Relaxed structures from a DFT study of these cases:
- Mo(CO)6 adsorbed on a full inhibitor layer of 2,2,6,6-tetramethyl-3,5-heptanedione (enol) (bound by Hthd + NH2* → C11H19O2* + NH3; 1.7 per nm²) on amorphous Si3N4 with 4.3 NH2 and 4.3 NH per nm²
- the reaction [C11H19O2]* + Mo(CO)6 → [C11H19O2]Mo(CO)5* + CO at a full inhibitor layer of 2,2,6,6-tetramethyl-3,5-heptanedione (enol) (bound by Hthd + NH2* → C11H19O2* + NH3; 1.7 per nm²) on amorphous Si3N4 with 4.3 NH2 and 4.3 NH per nm²
- the reaction Mo(CO)6 → MoC6O6(NH2)* (in which the surface's Si-N bond parts, with what it took from the surface in brackets) at a full inhibitor layer of 2,2,6,6-tetramethyl-3,5-heptanedione (enol) (bound by Hthd + NH2* → C11H19O2* + NH3; 1.7 per nm²) on amorphous Si3N4 with 4.3 NH2 and 4.3 NH per nm²
- the reaction Mo(CO)6 → Mo(CO)5* + CO at a full inhibitor layer of 2,2,6,6-tetramethyl-3,5-heptanedione (enol) (bound by Hthd + NH2* → C11H19O2* + NH3; 1.7 per nm²) on amorphous Si3N4 with 4.3 NH2 and 4.3 NH per nm²
- Mo(CO)6 adsorbed on a full inhibitor layer of 2,2,6,6-tetramethyl-3,5-heptanedione (enol) (bound by Hthd + NH2* → C11H19O2* + NH3; 1.7 per nm²), less one molecule per cell, on amorphous Si3N4 with 4.3 NH2 and 4.3 NH per nm²
- the reaction Mo(CO)6 → Mo(CO)5* + CO at a full inhibitor layer of 2,2,6,6-tetramethyl-3,5-heptanedione (enol) (bound by Hthd + NH2* → C11H19O2* + NH3; 1.7 per nm²), less one molecule per cell, on amorphous Si3N4 with 4.3 NH2 and 4.3 NH per nm²
- the reaction Mo(CO)6 → MoC6O6(NH2)* (in which the surface's Si-N bond parts, with what it took from the surface in brackets) at a full inhibitor layer of 2,2,6,6-tetramethyl-3,5-heptanedione (enol) (bound by Hthd + NH2* → C11H19O2* + NH3; 1.7 per nm²), less one molecule per cell, on amorphous Si3N4 with 4.3 NH2 and 4.3 NH per nm²
- the reaction [C11H19O2]* + Mo(CO)6 → [C11H19O2]Mo(CO)5* + CO at a full inhibitor layer of 2,2,6,6-tetramethyl-3,5-heptanedione (enol) (bound by Hthd + NH2* → C11H19O2* + NH3; 1.7 per nm²), less one molecule per cell, on amorphous Si3N4 with 4.3 NH2 and 4.3 NH per nm²

They can include metastable forms and reference structures, such as a clean host or a free molecule. Learned potentials proposed many of the starting structures, and made any amorphous part.

A slab (C28H62MoN44O10Si31), relaxed in r2SCAN+rVV10 with the first 39 atoms held:
176
Lattice="10.7284 0 0 0.5929 10.8538 0 0 0 32.5" pbc="T T F"
H 2.188 4.547 6
H 5.754 2.33 6.18
H 10.494 4.261 6.169
H 3.997 7.335 6.398
H 6.981 8.052 6.418
H 3.483 2.948 6.589
H 6.258 10.457 6.727
H 5.228 4.859 6.786
Si 1.007 4.577 6.898
H 1.956 8.568 7.009
H 10.335 1.802 7.179
N 3.734 6.919 7.282
Si 5.192 1.868 7.478
N 3.711 2.662 7.536
N 8.811 6.255 7.483
H 2.967 10.382 7.474
N 5.474 0.144 7.553
H 8.732 0.884 7.606
H 11.187 8.916 7.608
N 0.959 6.191 7.706
Si 7.428 7.49 7.714
N 8.138 0.096 7.828
Si 4.791 5.75 7.882
Si 2.231 7.385 7.867
N 10.335 8.554 8.019
N 1.193 3.546 8.275
Si 10.277 6.88 8.401
N 3.258 10.443 8.433
Si 10.619 2.415 8.501
N 6.178 6.616 8.522
Si 6.697 0.455 8.707
N 6.376 2.136 8.839
Si 2.889 3.427 8.774
Si 9.291 9.658 8.783
Si 8.696 4.95 8.914
N 7.897 8.588 8.904
N 9.094 3.269 8.985
N 3.942 4.813 9.137
N 2.371 7.853 9.543
Si 2.251 0.796 9.612
N 0.528 1.131 9.564
Si 3.48 9.259 9.632
Si 7.499 3.03 9.842
N 9.786 5.987 9.781
N 7.271 4.743 9.884
N 3.065 2.266 10.003
N 4.984 8.636 9.977
Si 6.633 8.931 10.02
Si 6.421 6.201 10.217
N 9.645 10.493 10.324
N 7.102 10.533 10.351
Si 3.924 5.09 10.822
N 3.408 10.562 10.803
Si 10.526 0.246 10.907
Si 1.983 7.078 11.121
N 5.006 6.287 11.217
N 6.97 7.635 11.158
N 2.312 5.349 11.297
Si 10.033 5.743 11.427
N 7.799 2.462 11.461
Si 8.425 10.281 11.515
Si 3.656 2.454 11.624
N 4.645 3.791 11.604
Si 4.772 7.959 11.613
N 0.957 9.659 11.625
N 10.524 4.105 11.729
N 0.392 7.032 11.787
N 3.08 8.023 12.128
N 4.738 1.266 12.233
N 10.494 1.355 12.277
Si 9.449 2.784 12.259
Si 4.357 10.714 12.251
Si 1.418 4.251 12.361
N 8.661 5.945 12.436
N 8.965 8.807 12.386
Si 6.463 1.739 12.53
H 5.115 4.003 12.48
Si 10.651 8.548 12.478
N 2.221 2.713 12.594
Si 7.941 7.454 12.56
N 5.23 9.295 12.651
Si 2.152 9.359 12.845
N 7.265 0.265 12.881
H 6.169 9.514 12.962
Si 1.281 1.39 13.22
H 8.582 5.279 13.2
N 2.926 10.844 13.301
H 4.727 6.247 13.538
H 7.778 0.167 13.755
N 6.273 2.831 13.834
N 9.116 3.251 13.893
N 0.904 8.812 13.893
N 1.201 4.844 13.965
O 7.019 7.448 13.97
H 0.769 5.757 14.068
H 7.101 3.312 14.173
H 9.937 3.747 14.241
H 8.99 2.444 14.504
H 5.631 2.568 14.567
H 1.999 4.768 14.577
H 4.722 4.857 14.613
C 4.534 5.931 14.558
H 0.942 8.156 14.658
O 0.901 1.74 14.799
H 3.481 6.129 14.763
H 4.967 8.68 14.775
O 9.839 6.962 14.914
H 3.048 3.071 15.092
C 6.844 6.73 15.084
H 3.694 0.67 15.152
O 9.068 0.683 15.232
C 5.397 6.687 15.568
C 4.891 8.129 15.71
C 7.822 6.143 15.828
C 9.246 6.361 15.808
H 7.626 10.189 15.92
H 3.838 8.101 16.003
C 1.106 1.363 16.054
C 3.511 0.628 16.224
C 2.97 3.047 16.181
H 10.705 4.004 16.163
H 1.258 6.173 16.189
H 8.818 8.945 16.271
C 9.497 0.476 16.367
H 2.311 3.854 16.512
H 5.449 8.663 16.484
H 3.767 10.475 16.46
H 3.96 3.232 16.603
C 2.478 1.681 16.663
H 7.465 5.587 16.676
C 8.214 9.736 16.72
C 0.115 0.791 16.794
H 4.452 0.815 16.753
H 9.116 3.871 16.925
H 5.539 4.959 16.914
C 5.228 6.007 16.928
H 7.166 1.58 16.989
C 10.102 4.334 17.01
C 10.011 5.864 17.057
C 0.68 6.475 17.062
H 0.625 7.565 17.061
H 4.165 6.024 17.182
H 7.53 9.288 17.445
C 9.099 10.776 17.413
H 5.779 6.527 17.716
H 0.357 0.57 17.818
C 7.643 1.115 17.856
H 10.569 3.966 17.929
O 2.471 9.011 17.94
H 1.22 6.154 17.957
C 2.435 1.7 18.196
C 9.291 6.288 18.348
H 8.243 1.87 18.371
H 9.065 7.355 18.353
H 10.472 9.369 18.357
H 6.862 0.774 18.542
H 8.357 5.744 18.502
H 2.238 0.712 18.613
H 3.407 2.026 18.57
H 1.68 2.394 18.572
C 9.764 10.151 18.641
C 2.832 8.589 18.937
H 9.7 0.037 19.246
H 9.936 6.074 19.204
H 9.001 9.697 19.278
O 3.408 4.873 19.687
O 6.485 8.226 19.895
C 3.42 5.95 20.067
C 5.396 8.095 20.211
Mo 3.428 7.885 20.764
C 1.445 7.707 21.276
O 11.067 7.619 21.543
C 3.431 9.816 21.462
O 2.837 0.04 21.839
C 3.993 7.211 22.624
O 4.301 6.841 23.659

A slab (C28H62MoN44O10Si31), relaxed in r2SCAN+rVV10 with the first 39 atoms held:
176
Lattice="10.7284 0 0 0.5929 10.8538 0 0 0 32.5" pbc="T T F"
H 2.188 4.547 6
H 5.754 2.33 6.18
H 10.494 4.261 6.169
H 3.997 7.335 6.398
H 6.981 8.052 6.418
H 3.483 2.948 6.589
H 6.258 10.457 6.727
H 5.228 4.859 6.786
Si 1.007 4.577 6.898
H 1.956 8.568 7.009
H 10.335 1.802 7.179
N 3.734 6.919 7.282
Si 5.192 1.868 7.478
N 3.711 2.662 7.536
N 8.811 6.255 7.483
H 2.967 10.382 7.474
N 5.474 0.144 7.553
H 8.732 0.884 7.606
H 11.187 8.916 7.608
N 0.959 6.191 7.706
Si 7.428 7.49 7.714
N 8.138 0.096 7.828
Si 4.791 5.75 7.882
Si 2.231 7.385 7.867
N 10.335 8.554 8.019
N 1.193 3.546 8.275
Si 10.277 6.88 8.401
N 3.258 10.443 8.433
Si 10.619 2.415 8.501
N 6.178 6.616 8.522
Si 6.697 0.455 8.707
N 6.376 2.136 8.839
Si 2.889 3.427 8.774
Si 9.291 9.658 8.783
Si 8.696 4.95 8.914
N 7.897 8.588 8.904
N 9.094 3.269 8.985
N 3.942 4.813 9.137
N 2.371 7.853 9.543
Si 2.251 0.795 9.612
N 0.528 1.131 9.563
Si 3.48 9.259 9.632
Si 7.499 3.03 9.842
N 9.786 5.987 9.782
N 7.271 4.743 9.884
N 3.065 2.265 10.002
N 4.984 8.637 9.978
Si 6.633 8.931 10.02
Si 6.421 6.201 10.217
N 9.645 10.492 10.324
N 7.102 10.533 10.351
Si 3.924 5.09 10.822
N 3.408 10.562 10.803
Si 10.526 0.246 10.906
Si 1.983 7.078 11.121
N 5.006 6.287 11.217
N 6.97 7.635 11.159
N 2.312 5.348 11.297
Si 10.034 5.743 11.427
N 7.799 2.462 11.46
Si 8.425 10.28 11.515
Si 3.656 2.453 11.623
N 4.643 3.79 11.605
Si 4.772 7.959 11.614
N 0.957 9.66 11.624
N 10.525 4.105 11.73
N 0.393 7.032 11.789
N 3.08 8.022 12.128
N 4.738 1.266 12.232
N 10.492 1.355 12.276
Si 9.449 2.785 12.259
Si 4.357 10.714 12.251
Si 1.419 4.25 12.361
N 8.661 5.945 12.436
N 8.966 8.807 12.386
Si 6.464 1.739 12.529
H 5.115 4.002 12.48
Si 10.652 8.549 12.478
N 2.22 2.71 12.592
Si 7.942 7.454 12.56
N 5.229 9.294 12.655
Si 2.153 9.359 12.843
N 7.264 0.264 12.881
H 6.167 9.512 12.969
Si 1.278 1.389 13.218
H 8.583 5.279 13.201
N 2.927 10.844 13.301
H 4.756 6.23 13.529
H 7.778 0.17 13.754
N 6.274 2.831 13.832
N 9.117 3.253 13.893
N 0.905 8.815 13.893
N 1.213 4.836 13.969
O 7.022 7.447 13.972
H 0.792 5.752 14.081
H 7.102 3.313 14.171
H 9.938 3.748 14.241
H 8.988 2.447 14.503
C 4.543 5.923 14.547
H 5.631 2.57 14.566
H 2.011 4.741 14.578
H 4.713 4.846 14.61
H 3.49 6.137 14.735
H 0.941 8.16 14.659
O 0.892 1.733 14.799
H 4.932 8.66 14.788
O 9.851 6.962 14.911
H 3.101 2.95 15.054
C 6.852 6.726 15.086
H 3.634 0.474 15.22
O 9.049 0.687 15.221
C 5.404 6.67 15.566
C 4.889 8.109 15.726
C 7.834 6.147 15.831
C 9.259 6.365 15.809
H 7.615 10.163 15.897
C 1.093 1.335 16.048
C 3.02 2.955 16.142
H 3.847 8.071 16.053
H 10.729 4.006 16.168
H 1.271 6.18 16.179
C 3.454 0.508 16.292
H 8.815 8.931 16.261
C 9.478 0.465 16.353
H 2.395 3.797 16.449
H 5.467 8.648 16.481
H 4.016 3.11 16.565
H 3.661 10.39 16.593
C 2.466 1.628 16.666
H 7.479 5.59 16.68
C 8.202 9.72 16.702
H 4.402 0.683 16.81
C 0.1 0.756 16.779
H 7.132 1.561 16.942
H 9.13 3.876 16.91
H 5.555 4.928 16.893
C 5.235 5.973 16.916
C 10.116 4.336 17.008
C 10.029 5.868 17.056
C 0.701 6.472 17.06
H 0.656 7.563 17.081
H 4.171 5.978 17.164
H 7.518 9.269 17.426
C 9.073 10.771 17.395
H 5.775 6.49 17.714
H 0.344 0.516 17.798
C 7.605 1.109 17.818
H 10.57 3.967 17.932
H 1.244 6.132 17.947
C 2.399 1.706 18.196
H 8.196 1.873 18.33
C 9.31 6.293 18.347
H 9.075 7.358 18.346
O 2.504 8.932 18.278
H 10.447 9.383 18.367
H 6.821 0.77 18.502
H 1.664 2.44 18.532
H 8.381 5.743 18.507
H 2.16 0.742 18.646
H 3.377 2.01 18.574
C 9.73 10.163 18.635
H 9.655 0.06 19.236
H 9.959 6.089 19.203
C 2.927 8.408 19.199
H 8.964 9.711 19.269
O 3.738 4.631 19.583
O 6.63 8.148 19.908
C 3.712 5.678 20.037
C 5.571 7.922 20.271
Mo 3.656 7.54 20.909
C 1.725 7.173 21.508
O 0.647 6.97 21.822
C 3.596 9.38 21.817
O 3.562 10.402 22.325
C 4.379 6.722 22.65
O 4.779 6.278 23.623

A slab (C28H62MoN44O10Si31), relaxed in r2SCAN+rVV10 with the first 39 atoms held:
176
Lattice="10.7284 0 0 0.5929 10.8538 0 0 0 32.5" pbc="T T F"
H 2.188 4.547 6
H 5.754 2.33 6.18
H 10.494 4.261 6.169
H 3.997 7.335 6.398
H 6.981 8.052 6.418
H 3.483 2.948 6.589
H 6.258 10.457 6.727
H 5.228 4.859 6.786
Si 1.007 4.577 6.898
H 1.956 8.568 7.009
H 10.335 1.802 7.179
N 3.734 6.919 7.282
Si 5.192 1.868 7.478
N 3.711 2.662 7.536
N 8.811 6.255 7.483
H 2.967 10.382 7.474
N 5.474 0.144 7.553
H 8.732 0.884 7.606
H 11.187 8.916 7.608
N 0.959 6.191 7.706
Si 7.428 7.49 7.714
N 8.138 0.096 7.828
Si 4.791 5.75 7.882
Si 2.231 7.385 7.867
N 10.335 8.554 8.019
N 1.193 3.546 8.275
Si 10.277 6.88 8.401
N 3.258 10.443 8.433
Si 10.619 2.415 8.501
N 6.178 6.616 8.522
Si 6.697 0.455 8.707
N 6.376 2.136 8.839
Si 2.889 3.427 8.774
Si 9.291 9.658 8.783
Si 8.696 4.95 8.914
N 7.897 8.588 8.904
N 9.094 3.269 8.985
N 3.942 4.813 9.137
N 2.371 7.853 9.543
Si 2.251 0.796 9.612
N 0.528 1.131 9.563
Si 3.48 9.259 9.632
Si 7.499 3.03 9.842
N 9.786 5.987 9.782
N 7.271 4.743 9.884
N 3.065 2.266 10.003
N 4.984 8.636 9.978
Si 6.633 8.931 10.02
Si 6.421 6.201 10.217
N 9.645 10.492 10.324
N 7.102 10.533 10.351
Si 3.924 5.09 10.822
N 3.408 10.562 10.803
Si 10.526 0.245 10.907
Si 1.983 7.078 11.121
N 5.006 6.287 11.217
N 6.97 7.635 11.158
N 2.312 5.349 11.297
Si 10.034 5.743 11.427
N 7.799 2.462 11.46
Si 8.425 10.28 11.515
Si 3.656 2.454 11.624
N 4.644 3.791 11.604
Si 4.772 7.959 11.613
N 0.957 9.659 11.625
N 10.525 4.105 11.729
N 0.392 7.032 11.789
N 3.08 8.022 12.128
N 4.738 1.266 12.233
N 10.494 1.355 12.276
Si 9.449 2.784 12.258
Si 4.357 10.714 12.251
Si 1.418 4.251 12.361
N 8.661 5.944 12.436
N 8.965 8.807 12.387
Si 6.464 1.739 12.529
H 5.116 4.003 12.48
Si 10.651 8.548 12.479
N 2.221 2.712 12.594
Si 7.941 7.454 12.559
N 5.23 9.295 12.652
Si 2.152 9.359 12.845
N 7.265 0.265 12.881
H 6.168 9.512 12.967
Si 1.28 1.39 13.219
H 8.582 5.279 13.2
N 2.926 10.844 13.301
H 4.724 6.239 13.536
H 7.779 0.169 13.755
N 6.274 2.832 13.833
N 9.117 3.251 13.893
N 0.905 8.813 13.893
N 1.204 4.841 13.967
O 7.018 7.446 13.97
H 0.78 5.756 14.074
H 7.103 3.312 14.17
H 9.937 3.748 14.24
H 8.991 2.444 14.503
H 5.633 2.569 14.568
H 1.997 4.749 14.583
H 4.725 4.845 14.607
C 4.536 5.919 14.555
H 0.941 8.16 14.66
O 0.9 1.739 14.799
H 3.482 6.114 14.765
H 4.952 8.665 14.777
O 9.842 6.966 14.912
H 3.062 3.034 15.084
C 6.846 6.722 15.08
H 3.686 0.614 15.174
O 9.066 0.679 15.219
C 5.4 6.674 15.565
C 4.888 8.114 15.714
C 7.826 6.134 15.82
C 9.249 6.358 15.803
H 7.615 10.194 15.9
H 3.839 8.081 16.018
C 1.103 1.35 16.051
C 3.495 0.586 16.245
C 2.987 3.015 16.173
H 10.728 4.006 16.162
H 1.261 6.187 16.186
H 8.799 8.941 16.247
C 9.493 0.465 16.354
H 2.342 3.833 16.503
H 5.453 8.651 16.481
H 3.73 10.441 16.488
H 3.981 3.186 16.592
C 2.474 1.659 16.665
H 7.472 5.571 16.665
C 8.199 9.735 16.698
C 0.111 0.771 16.784
H 4.433 0.763 16.779
H 9.13 3.864 16.903
H 5.544 4.94 16.905
C 5.235 5.988 16.923
H 7.165 1.58 16.975
C 10.113 4.331 17.002
C 10.015 5.861 17.052
C 0.682 6.477 17.063
H 0.626 7.566 17.077
H 4.173 6.006 17.181
H 7.512 9.289 17.421
C 9.089 10.768 17.396
H 5.788 6.505 17.711
H 0.352 0.539 17.806
C 7.639 1.11 17.841
H 10.568 3.963 17.926
H 1.223 6.145 17.954
O 2.486 8.981 18.042
C 2.421 1.693 18.197
C 9.287 6.279 18.341
H 9.043 7.342 18.341
H 10.454 9.352 18.338
H 8.242 1.861 18.358
H 6.855 0.772 18.525
H 8.363 5.72 18.496
H 2.212 0.711 18.622
H 3.395 2.013 18.575
H 1.671 2.398 18.562
C 9.749 10.136 18.623
C 2.872 8.532 19.018
H 9.687 0.018 19.231
H 9.935 6.08 19.199
H 8.982 9.683 19.257
O 3.506 4.799 19.651
O 6.547 8.185 19.868
C 3.515 5.867 20.055
C 5.467 8.031 20.207
Mo 3.519 7.78 20.809
C 1.553 7.552 21.362
C 3.52 9.693 21.559
O 0.456 7.435 21.654
O 3.519 10.757 21.97
C 4.143 7.063 22.633
O 4.486 6.667 23.647

A slab (C28H62MoN44O10Si31), relaxed in r2SCAN+rVV10 with the first 39 atoms held:
176
Lattice="10.7284 0 0 0.5929 10.8538 0 0 0 32.5" pbc="T T F"
H 2.188 4.547 6
H 5.754 2.33 6.18
H 10.494 4.261 6.169
H 3.997 7.335 6.398
H 6.981 8.052 6.418
H 3.483 2.948 6.589
H 6.258 10.457 6.727
H 5.228 4.859 6.786
Si 1.007 4.577 6.898
H 1.956 8.568 7.009
H 10.335 1.802 7.179
N 3.734 6.919 7.282
Si 5.192 1.868 7.478
N 3.711 2.662 7.536
N 8.811 6.255 7.483
H 2.967 10.382 7.474
N 5.474 0.144 7.553
H 8.732 0.884 7.606
H 11.187 8.916 7.608
N 0.959 6.191 7.706
Si 7.428 7.49 7.714
N 8.138 0.096 7.828
Si 4.791 5.75 7.882
Si 2.231 7.385 7.867
N 10.335 8.554 8.019
N 1.193 3.546 8.275
Si 10.277 6.88 8.401
N 3.258 10.443 8.433
Si 10.619 2.415 8.501
N 6.178 6.616 8.522
Si 6.697 0.455 8.707
N 6.376 2.136 8.839
Si 2.889 3.427 8.774
Si 9.291 9.658 8.783
Si 8.696 4.95 8.914
N 7.897 8.588 8.904
N 9.094 3.269 8.985
N 3.942 4.813 9.137
N 2.371 7.853 9.543
Si 2.248 0.794 9.613
N 0.525 1.138 9.576
Si 3.48 9.257 9.633
Si 7.504 3.03 9.835
N 9.787 5.979 9.782
N 7.272 4.742 9.884
N 3.058 2.265 10.003
N 4.985 8.635 9.974
Si 6.633 8.931 10.02
Si 6.422 6.201 10.219
N 7.104 10.535 10.345
N 9.647 10.5 10.325
Si 3.916 5.093 10.822
N 3.407 10.562 10.805
Si 10.527 0.25 10.918
Si 1.979 7.074 11.117
N 5.008 6.282 11.218
N 6.972 7.637 11.159
N 2.302 5.344 11.298
N 7.811 2.452 11.448
Si 10.025 5.744 11.432
Si 8.425 10.289 11.51
Si 3.638 2.454 11.625
N 4.62 3.792 11.603
Si 4.775 7.954 11.609
N 0.961 9.661 11.619
N 10.514 4.108 11.764
N 0.386 7.033 11.777
N 3.084 8.018 12.113
N 4.732 1.274 12.229
N 10.488 1.344 12.312
Si 9.446 2.777 12.271
Si 4.359 10.717 12.25
Si 1.416 4.249 12.379
N 8.652 5.955 12.442
N 8.964 8.826 12.395
Si 6.451 1.765 12.503
H 5.121 3.998 12.464
Si 10.655 8.547 12.472
N 2.202 2.699 12.6
Si 7.935 7.468 12.573
N 5.228 9.296 12.639
Si 2.165 9.352 12.829
N 7.26 0.298 12.863
H 6.154 9.489 12.993
H 8.63 5.328 13.241
Si 1.283 1.382 13.266
N 2.932 10.835 13.312
H 4.753 6.331 13.614
N 6.282 2.926 13.737
H 7.578 0.032 13.781
N 9.108 3.257 13.907
N 0.933 8.782 13.868
H 7.078 3.487 14.013
N 1.238 4.816 13.997
O 6.99 7.485 13.958
H 0.772 5.707 14.143
H 9.945 3.684 14.302
H 8.814 2.529 14.547
H 5.603 2.788 14.467
H 9.38 0.453 14.648
H 2.052 4.754 14.592
C 4.531 6.076 14.645
H 0.967 8.121 14.627
H 3.369 2.81 14.801
H 4.683 4.999 14.76
H 3.477 6.305 14.817
H 4.872 8.814 14.83
H 3.689 1.073 14.896
O 0.801 1.65 14.856
O 9.828 7.056 14.859
H 9.206 9.771 15.106
C 6.839 6.912 15.166
C 3.605 1.988 15.478
C 9.826 10.599 15.464
C 5.391 6.85 15.647
H 7.321 1.822 15.734
H 10.802 10.17 15.679
C 4.877 8.295 15.786
H 4.574 2.183 15.946
C 9.266 6.644 15.876
H 6.569 0.257 16.045
C 7.836 6.498 15.989
C 1.137 1.628 16.149
H 10.703 4.351 16.118
H 1.294 6.488 16.134
H 3.854 8.268 16.173
C 7.263 1.002 16.45
H 5.491 8.854 16.499
C 2.597 1.858 16.608
C 8.624 0.356 16.705
H 2.369 4.02 16.851
H 7.499 6.077 16.919
H 3.542 10.586 16.903
H 9.153 4.225 16.979
C 10.152 4.667 17.004
H 5.607 5.141 17
C 5.232 6.168 17.009
C 0.765 6.787 17.041
C 10.085 6.198 17.097
H 0.74 7.88 17.074
C 0.238 1.511 17.174
H 4.167 6.126 17.247
H 8.406 9.297 17.279
C 9.555 1.329 17.417
H 6.846 1.391 17.381
C 2.69 3.153 17.435
C 3.03 0.659 17.473
H 3.73 3.311 17.73
C 9.025 10.076 17.732
H 4.074 0.787 17.772
H 5.725 6.716 17.814
H 10.659 4.27 17.883
H 1.34 6.434 17.9
H 9.987 9.635 18.005
H 0.7 1.736 18.13
H 2.092 3.122 18.344
H 2.432 0.559 18.378
O 9.074 1.84 18.45
C 9.437 6.571 18.437
H 9.222 7.635 18.512
H 8.513 6.024 18.62
H 8.539 10.437 18.638
H 10.124 6.311 19.243
C 0.266 3.78 20.35
O 1.104 4.569 20.374
O 7.249 4.623 20.43
C 8.076 3.831 20.467
Mo 9.531 2.393 20.566
O 1.022 0.11 20.738
C 0.223 0.929 20.659
C 8.096 1.029 21.126
O 7.322 0.296 21.541
C 9.766 2.733 22.489
O 9.912 2.939 23.612
O 4.749 6.323 23.928
C 4.115 6.826 24.71

A slab (C27H62MoN44O9Si31), relaxed in r2SCAN+rVV10 with the first 39 atoms held:
174
Lattice="10.7284 0 0 0.5929 10.8538 0 0 0 32.5" pbc="T T F"
H 2.188 4.547 6
H 5.754 2.33 6.18
H 10.494 4.261 6.169
H 3.997 7.335 6.398
H 6.981 8.052 6.418
H 3.483 2.948 6.589
H 6.258 10.457 6.727
H 5.228 4.859 6.786
Si 1.007 4.577 6.898
H 1.956 8.568 7.009
H 10.335 1.802 7.179
N 3.734 6.919 7.282
Si 5.192 1.868 7.478
N 3.711 2.662 7.536
N 8.811 6.255 7.483
H 2.967 10.382 7.474
N 5.474 0.144 7.553
H 8.732 0.884 7.606
H 11.187 8.916 7.608
N 0.959 6.191 7.706
Si 7.428 7.49 7.714
N 8.138 0.096 7.828
Si 4.791 5.75 7.882
Si 2.231 7.385 7.867
N 10.335 8.554 8.019
N 1.193 3.546 8.275
Si 10.277 6.88 8.401
N 3.258 10.443 8.433
Si 10.619 2.415 8.501
N 6.178 6.616 8.522
Si 6.697 0.455 8.707
N 6.376 2.136 8.839
Si 2.889 3.427 8.774
Si 9.291 9.658 8.783
Si 8.696 4.95 8.914
N 7.897 8.588 8.904
N 9.094 3.269 8.985
N 3.942 4.813 9.137
N 2.371 7.853 9.543
Si 2.248 0.794 9.613
N 0.526 1.138 9.574
Si 3.481 9.257 9.633
Si 7.503 3.03 9.836
N 9.788 5.979 9.782
N 7.272 4.742 9.884
N 3.058 2.266 10.004
N 4.986 8.635 9.973
Si 6.633 8.931 10.021
Si 6.422 6.201 10.22
N 7.104 10.536 10.344
N 9.646 10.502 10.324
Si 3.915 5.094 10.822
N 3.408 10.562 10.805
Si 10.527 0.252 10.915
Si 1.98 7.073 11.117
N 5.008 6.281 11.219
N 6.971 7.638 11.163
N 2.301 5.344 11.298
N 7.808 2.452 11.449
Si 10.024 5.745 11.433
Si 8.425 10.292 11.509
Si 3.637 2.455 11.626
N 4.62 3.792 11.602
Si 4.777 7.954 11.609
N 0.962 9.663 11.614
N 10.513 4.109 11.769
N 0.386 7.034 11.774
N 3.086 8.018 12.111
N 4.731 1.275 12.231
N 10.488 1.346 12.308
Si 9.444 2.777 12.274
Si 4.359 10.718 12.251
Si 1.416 4.25 12.381
N 8.651 5.956 12.442
N 8.966 8.828 12.392
Si 6.449 1.767 12.504
H 5.119 4 12.464
Si 10.657 8.549 12.467
N 2.202 2.701 12.602
Si 7.937 7.471 12.575
N 5.228 9.297 12.64
Si 2.166 9.354 12.824
N 7.264 0.302 12.862
H 6.154 9.489 12.993
H 8.632 5.332 13.243
Si 1.28 1.384 13.265
N 2.931 10.838 13.311
H 4.776 6.344 13.638
N 6.271 2.925 13.74
H 7.553 0.014 13.782
N 9.099 3.252 13.911
N 0.937 8.782 13.861
H 7.062 3.488 14.026
N 1.24 4.821 13.998
O 6.998 7.489 13.965
H 0.77 5.71 14.143
H 9.935 3.674 14.313
H 8.796 2.524 14.546
H 5.577 2.792 14.457
H 9.385 0.411 14.588
H 2.055 4.764 14.593
H 0.974 8.12 14.619
C 4.563 6.083 14.67
O 0.788 1.655 14.847
H 4.741 5.01 14.785
H 3.505 6.288 14.845
O 9.836 7.065 14.845
H 4.868 8.832 14.836
H 3.635 1.097 14.917
H 3.347 2.841 14.855
H 9.271 9.715 15.082
C 6.855 6.956 15.191
C 9.85 10.577 15.424
C 3.565 2.001 15.518
H 7.197 1.66 15.601
C 5.407 6.879 15.669
H 10.84 10.199 15.669
C 4.87 8.317 15.795
C 9.288 6.708 15.891
H 6.565 0.057 15.983
H 4.535 2.17 15.993
C 7.858 6.587 16.03
C 1.088 1.669 16.148
H 10.698 4.429 16.11
H 1.326 6.54 16.102
H 3.844 8.276 16.17
C 7.197 0.871 16.353
H 5.467 8.887 16.513
C 8.602 0.344 16.636
C 2.542 1.868 16.636
H 2.372 4.029 16.924
H 3.435 10.582 16.885
H 9.191 4.311 17.046
C 10.19 4.752 17.019
H 5.655 5.189 17.042
C 5.255 6.206 17.037
H 7.527 6.2 16.977
C 0.812 6.866 17.008
H 0.792 7.959 17.014
C 0.152 1.59 17.144
C 10.131 6.284 17.103
H 6.746 1.267 17.264
C 9.457 1.402 17.318
H 4.189 6.142 17.268
H 8.515 9.263 17.289
C 2.93 0.64 17.48
C 2.657 3.141 17.494
C 9.082 10.097 17.711
H 3.969 0.735 17.807
H 3.696 3.262 17.809
H 5.728 6.773 17.841
H 10.741 4.364 17.875
H 1.399 6.533 17.867
H 10.071 9.732 17.999
H 0.572 1.84 18.112
O 8.906 1.97 18.282
H 2.305 0.534 18.366
H 2.047 3.109 18.395
C 9.524 6.667 18.459
H 8.573 6.175 18.647
H 9.379 7.74 18.56
H 8.571 10.46 18.602
H 10.208 6.351 19.248
O 6.978 4.854 20.147
C 7.762 4.02 20.232
Mo 9.101 2.492 20.444
C 10.696 3.747 20.382
O 0.873 4.451 20.478
C 10.378 0.908 20.66
O 0.363 0.021 20.794
C 7.503 1.252 20.801
O 6.615 0.59 21.09
C 9.152 2.799 22.384
O 9.187 2.977 23.521
